Relaxed structures from a DFT study of Co on Ga's site in Ga2O3 (C2/m)

They can include metastable forms and reference structures, such as a clean host or a free molecule. Learned potentials proposed many of the starting structures, and made any amorphous part.

A periodic cell (CoGa135O204, charge +1, net moment 1 μB), relaxed in r2SCAN:
340
Lattice="-8.901 -7.5993 11.2827 -7.5146 13.6787 5.6413 -10.8701 -12.1589 -5.6413" pbc="T T T"
O -11.168 -10.642 -4.263
Ga -10.172 -9.121 -3.978
O -7.295 -7.6 -3.438
O -9.704 -9.119 -2.204
O -9.7 -6.079 -2.202
Ga -12.955 -12.158 -1.664
Ga -12.958 -9.117 -1.662
Ga -12.959 -6.079 -1.662
Ga -6.83 -4.561 -1.661
Ga -12.96 -3.04 -1.661
O -11.969 -10.64 -1.371
O -11.964 -7.598 -1.372
O -5.841 -6.082 -1.363
O -11.966 -4.559 -1.373
O -5.842 -3.039 -1.362
Ga -3.929 -3.039 -1.051
Ga -10.053 -7.599 -1.044
Ga -10.057 -4.561 -1.045
Ga -16.184 -3.041 -1.049
O -14.303 -12.18 -0.36
O -14.296 -9.126 -0.357
O -8.16 -7.596 -0.353
O -14.296 -6.081 -0.357
O -14.297 -3.04 -0.357
O -14.297 0 -0.356
O -8.163 -4.56 -0.348
O -8.163 -1.518 -0.348
O -16.347 -10.654 0.36
O -10.22 -9.119 0.36
O -16.351 -7.602 0.358
O -10.215 -6.075 0.366
O -16.352 -4.56 0.358
O -10.221 -3.04 0.365
O -16.353 -1.52 0.359
O -4.097 -1.522 0.366
O -10.217 -0.005 0.365
O -16.352 1.52 0.359
Ga -14.464 -7.595 1.05
Ga -14.464 -4.559 1.048
Ga -8.34 -3.04 1.04
Ga -14.464 -1.521 1.049
Ga -2.203 -1.517 1.035
Ga -8.325 -0.004 1.049
Ga -14.462 1.517 1.049
Ga -2.206 1.52 1.049
Ga -8.327 3.038 1.046
Ga -14.45 -13.668 1.054
Ga -14.462 -10.63 1.052
Ga -8.325 -6.076 1.05
O -12.556 -10.645 1.375
O -12.553 -7.602 1.376
O -6.406 -6.064 1.413
O -12.554 -4.562 1.376
O -18.686 -3.037 1.382
O -6.432 -3.04 1.392
O -12.553 -1.52 1.376
O -18.685 -0.001 1.382
O -6.406 -0.017 1.413
O -12.55 1.518 1.372
O -6.416 3.034 1.379
Ga -17.683 -10.634 1.67
Ga -11.56 -9.122 1.662
Ga -17.687 -7.594 1.664
Ga -11.56 -6.082 1.663
Ga -17.686 -4.556 1.662
Ga -5.423 -4.539 1.67
Ga -11.565 -3.041 1.663
Ga -17.686 -1.519 1.662
Ga -5.423 -1.541 1.67
Ga -11.559 -0.002 1.663
Ga -17.686 1.518 1.663
Ga -5.421 1.517 1.661
Ga -11.557 3.037 1.662
O -14.835 -12.166 2.198
O -14.818 -9.118 2.208
O -8.673 -7.594 2.207
O -14.818 -6.078 2.207
O -8.659 -4.547 2.223
O -14.817 -3.04 2.207
O -8.66 -1.533 2.223
O -14.817 -0.001 2.207
O -2.577 -0.007 2.21
O -8.674 1.513 2.206
O -14.813 3.038 2.205
O -2.557 3.039 2.206
O -8.681 4.555 2.204
O -17.21 -16.715 3.429
O -17.209 -13.681 3.43
O -17.216 -10.637 3.44
O -11.089 -9.12 3.434
O -17.222 -7.595 3.438
O -11.083 -6.079 3.434
O -17.232 -4.553 3.439
O -11.087 -3.041 3.433
O -17.228 -1.519 3.438
O -11.081 -0.003 3.434
O -17.231 1.516 3.439
O -4.949 1.506 3.437
O -11.084 3.036 3.434
O -4.958 4.557 3.434
O -11.09 6.078 3.435
O -4.961 7.598 3.435
O -4.984 -4.473 3.488
O -4.984 -1.607 3.488
Ga -20.493 -1.518 3.95
Ga -14.351 -12.159 3.977
Ga -14.346 -9.116 3.982
Ga -8.211 -7.603 3.979
Ga -14.345 -6.077 3.98
Ga -20.471 -4.557 3.977
Ga -8.194 -4.571 3.988
Ga -14.344 -3.04 3.979
Ga -8.194 -1.51 3.988
Ga -14.344 -0.002 3.979
Ga -8.211 1.522 3.978
Ga -14.342 3.036 3.978
Ga -8.214 4.558 3.977
Ga -14.343 6.075 3.977
Ga -8.217 7.597 3.977
O -19.475 -12.159 4.26
O -13.355 -10.641 4.257
O -19.48 -9.117 4.268
O -13.35 -7.597 4.266
O -19.486 -6.075 4.271
O -7.204 -6.083 4.268
O -13.349 -4.559 4.265
O -19.501 -3.025 4.276
O -7.131 -3.04 4.296
O -13.349 -1.521 4.265
O -19.5 -0.011 4.276
O -7.204 0.002 4.267
O -13.347 1.517 4.264
O -7.216 3.038 4.265
O -13.349 4.556 4.265
O -7.224 6.078 4.268
O -7.226 9.118 4.269
Ga -17.569 -15.198 4.601
Ga -17.569 -12.156 4.599
Ga -11.442 -10.64 4.592
Ga -17.57 -9.115 4.599
Ga -11.439 -7.599 4.591
Ga -17.571 -6.076 4.596
Ga -11.438 -4.559 4.587
Ga -17.574 -3.035 4.597
Ga -11.438 -1.522 4.588
Ga -17.573 -0.002 4.597
Ga -5.308 0.01 4.604
Ga -11.437 1.517 4.592
Ga -17.568 3.04 4.595
Ga -5.309 3.043 4.591
Ga -11.438 4.555 4.59
Ga -5.313 6.08 4.592
Ga -11.444 7.595 4.592
Co -5.326 -3.04 4.658
O -21.89 -1.519 5.24
O -15.68 -15.199 5.278
O -15.682 -12.159 5.283
O -15.681 -9.115 5.286
O -9.546 -7.594 5.281
O -15.682 -6.075 5.283
O -21.818 -4.537 5.282
O -9.531 -4.547 5.275
O -15.681 -3.038 5.282
O -9.53 -1.534 5.275
O -15.681 0.001 5.282
O -9.544 1.513 5.282
O -15.679 3.039 5.282
O -9.55 4.558 5.282
O -9.555 7.601 5.284
O -9.555 10.639 5.278
O -17.737 -16.719 5.996
O -17.735 -13.679 5.997
O -17.735 -10.637 6.004
O -11.606 -9.116 5.998
O -17.738 -7.594 6.003
O -11.597 -6.071 5.997
O -17.74 -4.553 5.999
O -5.489 -4.497 5.956
O -11.601 -3.04 5.997
O -5.488 -1.581 5.956
O -17.735 -1.518 5.999
O -11.596 -0.008 5.997
O -17.738 1.517 5.999
O -11.602 3.035 5.998
O -11.606 6.079 5.997
O -11.612 9.123 6.008
Ga -15.845 -13.678 6.689
Ga -21.973 -12.159 6.69
Ga -15.847 -10.635 6.692
Ga -21.975 -9.122 6.692
Ga -9.717 -9.122 6.686
Ga -15.846 -7.595 6.69
Ga -21.976 -6.087 6.693
Ga -9.714 -6.082 6.688
Ga -15.845 -4.555 6.687
Ga -21.964 -3.05 6.696
Ga -9.728 -3.039 6.689
Ga -15.841 -1.518 6.687
Ga -9.712 0.003 6.688
Ga -15.843 1.519 6.687
Ga -9.716 3.042 6.688
Ga -15.843 4.56 6.689
Ga -9.721 6.081 6.689
Ga -9.718 9.117 6.676
O -20.062 -15.199 7.013
O -20.061 -12.157 7.018
O -13.935 -10.637 7.017
O -20.065 -9.116 7.021
O -13.934 -7.594 7.018
O -20.07 -6.073 7.02
O -7.792 -6.075 7.001
O -13.934 -4.557 7.014
O -20.066 -3.032 7.006
O -7.808 -3.039 6.987
O -13.931 -1.517 7.013
O -20.066 -0.007 7.005
O -7.791 -0.004 7.001
O -13.93 1.52 7.014
O -7.805 3.041 7.015
O -13.93 4.564 7.02
O -7.814 6.084 7.021
Ga -19.071 -13.678 7.307
Ga -12.943 -12.158 7.303
Ga -19.071 -10.636 7.309
Ga -12.943 -9.116 7.303
Ga -19.073 -7.595 7.307
Ga -12.939 -6.075 7.3
Ga -19.069 -4.557 7.305
Ga -6.826 -4.551 7.309
Ga -12.942 -3.038 7.302
Ga -19.061 -1.52 7.308
Ga -6.825 -1.528 7.31
Ga -12.936 0 7.302
Ga -19.07 1.518 7.303
Ga -12.939 3.04 7.302
Ga -12.935 6.081 7.303
O -22.325 -13.679 7.847
O -16.196 -12.158 7.849
O -22.327 -10.64 7.848
O -22.332 -7.599 7.849
O -10.061 -7.598 7.844
O -16.199 -6.075 7.846
O -22.35 -4.552 7.84
O -10.057 -4.561 7.842
O -16.198 -3.036 7.845
O -22.322 -1.52 7.828
O -10.056 -1.517 7.842
O -16.198 0.001 7.845
O -10.058 1.519 7.845
O -16.194 3.041 7.846
O -10.072 4.562 7.847
O -10.095 10.64 7.832
O -16.196 -9.115 7.85
O -10.093 7.609 7.851
O -18.601 -10.638 9.084
O -24.734 -9.119 9.078
O -12.481 -9.116 9.08
O -18.605 -7.597 9.081
O -24.732 -6.079 9.08
O -12.472 -6.077 9.075
O -18.604 -4.558 9.077
O -12.467 -3.037 9.073
O -18.604 -1.52 9.079
O -12.467 0.001 9.075
O -18.607 1.517 9.075
O -12.468 3.042 9.075
O -12.463 6.093 9.078
Ga -15.731 -9.116 9.623
Ga -21.862 -7.6 9.623
Ga -9.602 -7.599 9.621
Ga -15.73 -6.075 9.618
Ga -21.866 -4.56 9.619
Ga -9.603 -4.559 9.621
Ga -15.729 -3.037 9.618
Ga -21.861 -1.52 9.614
Ga -9.602 -1.518 9.621
Ga -15.729 0.001 9.619
Ga -9.6 1.521 9.622
Ga -15.727 3.039 9.619
Ga -9.603 4.561 9.62
O -20.868 -9.119 9.91
O -14.741 -7.596 9.92
O -20.869 -6.077 9.9
O -8.608 -6.078 9.903
O -14.735 -4.556 9.907
O -20.868 -3.041 9.892
O -8.604 -3.039 9.894
O -14.735 -1.518 9.905
O -20.869 0 9.892
O -14.733 1.52 9.906
O -14.729 4.56 9.906
Ga -18.959 -9.117 10.238
Ga -25.085 -7.601 10.237
Ga -12.83 -7.593 10.232
Ga -18.956 -6.078 10.239
Ga -25.085 -4.561 10.238
Ga -12.825 -4.555 10.232
Ga -18.955 -3.04 10.238
Ga -12.825 -1.518 10.234
Ga -18.956 0 10.237
Ga -12.824 1.519 10.234
Ga -12.822 4.556 10.233
Ga -12.822 7.589 10.245
O -10.94 -7.601 10.926
O -17.061 -6.084 10.929
O -23.198 -4.559 10.923
O -10.937 -4.56 10.924
O -17.065 -3.042 10.924
O -10.935 -1.52 10.925
O -17.066 0 10.923
O -10.936 1.522 10.926
O -17.065 3.041 10.921
O -10.939 4.568 10.926
O -12.992 -6.08 11.638
O -19.121 -4.564 11.64
O -12.991 -3.04 11.638
O -19.123 -1.522 11.638
O -12.991 0 11.639
O -19.123 1.52 11.638
O -12.991 3.044 11.64
O -12.992 6.096 11.643
Ga -23.36 -3.042 12.33
Ga -11.104 -3.039 12.33
Ga -17.231 -1.522 12.329
Ga -17.231 1.518 12.327
O -21.449 -3.042 12.652
O -15.321 -1.522 12.658
O -21.449 0 12.655
O -15.321 1.519 12.657
O -15.319 4.559 12.655
Ga -14.327 -3.041 12.942
Ga -20.458 -1.521 12.944
Ga -14.328 -0.001 12.944
Ga -14.328 3.038 12.945
Ga -14.328 6.076 12.951
O -17.587 -0.002 13.487
O -17.586 3.039 13.485
O -19.998 1.519 14.722
Ga -17.116 3.038 15.257
O -16.126 4.559 15.551

A periodic cell (CoGa135O204, charge -1, net moment 3 μB), relaxed in r2SCAN:
340
Lattice="-8.901 -7.5993 11.2827 -7.5146 13.6787 5.6413 -10.8701 -12.1589 -5.6413" pbc="T T T"
O -11.157 -10.635 -4.272
Ga -10.166 -9.117 -3.98
O -7.3 -7.599 -3.436
O -9.699 -9.119 -2.207
O -9.701 -6.079 -2.207
Ga -12.964 -12.159 -1.664
Ga -12.957 -9.12 -1.664
Ga -12.955 -6.079 -1.664
Ga -6.829 -4.559 -1.663
Ga -12.955 -3.039 -1.664
O -11.961 -10.637 -1.383
O -11.963 -7.599 -1.379
O -5.834 -6.079 -1.386
O -11.963 -4.559 -1.377
O -5.835 -3.04 -1.383
Ga -10.054 -7.599 -1.049
Ga -10.051 -4.559 -1.046
Ga -16.182 -3.038 -1.045
Ga -3.926 -3.04 -1.039
O -14.286 -9.105 -0.358
O -8.168 -7.601 -0.363
O -14.29 -6.074 -0.359
O -8.166 -4.558 -0.364
O -14.291 -3.038 -0.359
O -8.165 -1.522 -0.363
O -14.291 0 -0.359
O -14.272 -12.126 -0.347
O -16.346 -10.612 0.36
O -10.22 -9.118 0.355
O -16.346 -7.592 0.359
O -10.222 -6.081 0.353
O -16.347 -4.558 0.358
O -10.22 -3.039 0.355
O -16.347 -1.519 0.358
O -4.092 -1.519 0.352
O -10.222 0.003 0.356
O -16.347 1.52 0.357
Ga -14.473 -13.685 1.038
Ga -14.455 -10.643 1.043
Ga -14.454 -7.601 1.044
Ga -8.332 -6.081 1.046
Ga -14.456 -4.559 1.046
Ga -14.458 -1.518 1.046
Ga -8.332 0.002 1.048
Ga -14.459 1.523 1.045
Ga -2.199 1.523 1.043
Ga -8.332 3.041 1.048
Ga -8.322 -3.039 1.056
Ga -2.207 -1.52 1.054
O -12.54 -10.629 1.38
O -12.543 -7.594 1.376
O -6.429 -6.084 1.35
O -12.545 -4.555 1.375
O -18.673 -3.041 1.366
O -6.412 -3.04 1.374
O -12.547 -1.518 1.376
O -18.673 0.001 1.367
O -6.428 0.006 1.35
O -12.549 1.522 1.38
O -6.423 3.04 1.373
Ga -17.682 -10.643 1.656
Ga -11.55 -9.113 1.665
Ga -17.682 -7.604 1.662
Ga -11.551 -6.074 1.664
Ga -17.686 -4.561 1.663
Ga -5.423 -4.568 1.68
Ga -11.55 -3.036 1.664
Ga -17.687 -1.52 1.663
Ga -5.423 -1.511 1.68
Ga -11.553 0.003 1.664
Ga -17.686 1.521 1.662
Ga -5.431 1.515 1.67
Ga -11.555 3.043 1.665
O -14.79 -12.149 2.215
O -14.804 -9.116 2.205
O -8.692 -7.604 2.203
O -14.807 -6.078 2.203
O -8.701 -4.567 2.194
O -14.808 -3.038 2.204
O -8.7 -1.511 2.195
O -14.81 0.002 2.203
O -2.53 0.01 2.196
O -8.691 1.526 2.205
O -14.813 3.041 2.204
O -2.552 3.043 2.203
O -8.685 4.563 2.205
O -17.226 -16.721 3.437
O -17.227 -13.677 3.437
O -17.217 -10.64 3.433
O -11.086 -9.116 3.44
O -17.211 -7.601 3.435
O -11.092 -6.077 3.439
O -17.213 -4.56 3.435
O -11.093 -3.037 3.439
O -17.212 -1.521 3.435
O -4.886 -1.429 3.4
O -11.095 0.003 3.439
O -17.214 1.519 3.434
O -4.964 1.539 3.439
O -11.093 3.043 3.439
O -4.962 4.564 3.438
O -11.089 6.081 3.438
O -4.959 7.601 3.437
Ga -14.336 -12.158 3.982
Ga -14.341 -9.12 3.976
Ga -8.218 -7.599 3.977
Ga -14.343 -6.079 3.977
Ga -20.478 -4.561 3.978
Ga -8.222 -4.556 3.973
Ga -14.347 -3.039 3.979
Ga -20.499 -1.521 3.997
Ga -8.222 -1.522 3.974
Ga -14.348 0.002 3.978
Ga -8.218 1.521 3.979
Ga -14.347 3.042 3.977
Ga -8.218 4.563 3.979
Ga -14.345 6.082 3.978
Ga -8.217 7.602 3.979
O -7.272 -3.039 4.245
O -19.482 -12.158 4.271
O -13.347 -10.636 4.277
O -19.477 -9.121 4.265
O -13.351 -7.599 4.267
O -19.474 -6.083 4.259
O -7.233 -6.082 4.259
O -13.353 -4.558 4.267
O -19.481 -3.041 4.257
O -13.355 -1.518 4.267
O -19.481 0 4.257
O -7.233 0.004 4.26
O -13.356 1.522 4.267
O -7.229 3.045 4.267
O -13.354 4.561 4.266
O -7.223 6.082 4.263
O -7.221 9.121 4.261
Ga -17.568 -15.199 4.585
Ga -17.568 -12.161 4.589
Ga -11.439 -10.637 4.597
Ga -17.567 -9.122 4.591
Ga -11.441 -7.598 4.598
Ga -17.57 -6.08 4.593
Ga -11.442 -4.557 4.599
Ga -17.579 -3.04 4.592
Co -5.31 -3.04 4.589
Ga -11.443 -1.518 4.599
Ga -17.579 -0.001 4.592
Ga -5.307 -0.014 4.59
Ga -11.444 1.523 4.597
Ga -17.572 3.039 4.592
Ga -5.314 3.04 4.6
Ga -11.445 4.564 4.599
Ga -5.312 6.081 4.597
Ga -11.44 7.604 4.6
O -15.68 -15.198 5.286
O -15.677 -12.159 5.283
O -15.678 -9.122 5.281
O -9.555 -7.602 5.284
O -15.679 -6.08 5.282
O -21.786 -4.593 5.294
O -9.562 -4.567 5.289
O -15.683 -3.04 5.282
O -9.563 -1.509 5.289
O -15.684 -0.001 5.282
O -9.557 1.526 5.284
O -15.682 3.039 5.282
O -9.553 4.561 5.283
O -9.55 7.597 5.28
O -9.549 10.639 5.285
O -21.75 -1.52 5.354
O -17.733 -16.718 5.999
O -17.735 -13.678 6
O -17.734 -10.641 5.997
O -11.608 -9.12 6.002
O -17.732 -7.604 5.997
O -11.613 -6.082 6.002
O -5.462 -4.662 6.029
O -17.736 -4.562 5.999
O -11.61 -3.039 6.001
O -17.74 -1.521 5.999
O -5.462 -1.417 6.029
O -11.615 0.005 6.002
O -17.738 1.52 5.999
O -11.612 3.043 6.002
O -11.609 6.079 6.002
O -11.606 9.118 5.993
Ga -15.847 -13.679 6.687
Ga -21.974 -12.159 6.686
Ga -15.845 -10.642 6.687
Ga -21.972 -9.118 6.685
Ga -9.718 -9.116 6.689
Ga -15.846 -7.602 6.687
Ga -21.971 -6.076 6.685
Ga -9.719 -6.077 6.688
Ga -15.849 -4.561 6.686
Ga -21.987 -3.034 6.68
Ga -9.706 -3.039 6.683
Ga -15.852 -1.521 6.686
Ga -9.721 -0.001 6.689
Ga -15.851 1.519 6.686
Ga -9.719 3.037 6.689
Ga -15.847 4.56 6.687
Ga -9.714 6.076 6.686
Ga -9.721 9.119 6.696
O -20.063 -15.198 7.018
O -20.064 -12.161 7.017
O -13.936 -10.64 7.018
O -20.06 -9.124 7.016
O -13.937 -7.602 7.015
O -20.055 -6.09 7.02
O -7.819 -6.084 7.027
O -13.938 -4.56 7.018
O -20.064 -3.047 7.036
O -7.796 -3.04 7.02
O -13.94 -1.521 7.018
O -20.064 0.007 7.037
O -7.82 0.005 7.028
O -13.941 1.521 7.018
O -7.809 3.038 7.02
O -13.939 4.56 7.014
O -7.801 6.074 7.01
Ga -19.069 -13.679 7.303
Ga -12.942 -12.159 7.307
Ga -19.068 -10.643 7.302
Ga -12.943 -9.121 7.306
Ga -19.065 -7.606 7.305
Ga -12.946 -6.081 7.307
Ga -19.074 -4.564 7.306
Ga -6.8 -4.568 7.291
Ga -12.943 -3.04 7.305
Ga -19.084 -1.52 7.302
Ga -6.801 -1.512 7.291
Ga -12.949 0.001 7.306
Ga -19.074 1.523 7.307
Ga -12.947 3.042 7.307
Ga -12.947 6.084 7.312
O -22.326 -13.678 7.846
O -16.2 -12.159 7.846
O -22.324 -10.64 7.845
O -16.199 -9.121 7.845
O -22.319 -7.603 7.847
O -10.078 -7.599 7.847
O -16.199 -6.081 7.845
O -10.075 -4.556 7.847
O -16.2 -3.041 7.846
O -10.075 -1.523 7.848
O -16.2 -0.001 7.845
O -10.08 1.52 7.848
O -16.203 3.038 7.845
O -10.068 4.556 7.846
O -10.044 7.589 7.838
O -10.055 10.639 7.849
O -22.305 -4.57 7.856
O -22.35 -1.52 7.863
O -12.4 9.029 9.041
O -18.603 -10.641 9.075
O -24.73 -9.119 9.078
O -12.473 -9.121 9.077
O -18.599 -7.603 9.078
O -24.732 -6.08 9.076
O -12.478 -6.081 9.08
O -18.601 -4.562 9.08
O -12.481 -3.042 9.08
O -18.601 -1.52 9.078
O -12.481 -0.002 9.079
O -18.599 1.523 9.081
O -12.482 3.035 9.08
O -12.48 6.061 9.081
Ga -15.73 -9.121 9.62
Ga -21.855 -7.599 9.618
Ga -9.603 -7.599 9.617
Ga -15.732 -6.082 9.62
Ga -21.851 -4.56 9.623
Ga -9.6 -4.56 9.617
Ga -15.733 -3.041 9.619
Ga -21.859 -1.519 9.62
Ga -9.601 -1.52 9.618
Ga -15.734 -0.002 9.618
Ga -9.603 1.52 9.618
Ga -15.735 3.038 9.618
Ga -9.602 4.559 9.62
O -20.863 -9.12 9.908
O -14.736 -7.6 9.896
O -20.862 -6.083 9.918
O -8.611 -6.081 9.909
O -14.74 -4.561 9.906
O -20.864 -3.037 9.922
O -8.612 -3.04 9.914
O -14.741 -1.521 9.907
O -20.863 -0.002 9.921
O -14.742 1.518 9.907
O -14.745 4.556 9.907
Ga -18.951 -9.122 10.237
Ga -25.083 -7.597 10.234
Ga -12.827 -7.604 10.241
Ga -18.953 -6.081 10.236
Ga -25.083 -4.559 10.231
Ga -12.83 -4.563 10.239
Ga -18.955 -3.039 10.234
Ga -12.829 -1.522 10.237
Ga -18.955 -0.001 10.234
Ga -12.83 1.519 10.238
Ga -12.831 4.56 10.241
Ga -12.822 7.614 10.231
O -10.937 -7.596 10.92
O -17.068 -6.076 10.922
O -23.192 -4.56 10.925
O -10.938 -4.558 10.923
O -17.066 -3.038 10.925
O -10.939 -1.52 10.923
O -17.066 0 10.925
O -10.939 1.516 10.924
O -17.067 3.038 10.927
O -10.933 4.544 10.925
O -12.995 -6.078 11.643
O -19.122 -4.556 11.643
O -12.995 -3.039 11.643
O -19.12 -1.519 11.644
O -12.995 -0.002 11.642
O -19.121 1.52 11.644
O -12.995 3.032 11.643
O -12.992 6.052 11.642
Ga -23.362 -3.037 12.327
Ga -11.103 -3.039 12.328
Ga -17.233 -1.519 12.33
Ga -17.234 1.522 12.331
O -21.452 -3.038 12.664
O -15.322 -1.52 12.658
O -21.451 0.001 12.661
O -15.323 1.52 12.659
O -15.325 4.559 12.662
Ga -14.331 -3.042 12.949
Ga -20.457 -1.518 12.948
Ga -14.33 0 12.947
Ga -14.33 3.041 12.946
Ga -14.327 6.082 12.94
O -17.583 0.001 13.488
O -17.584 3.041 13.489
O -19.985 1.521 14.718
Ga -17.119 3.041 15.263
O -16.123 4.56 15.545
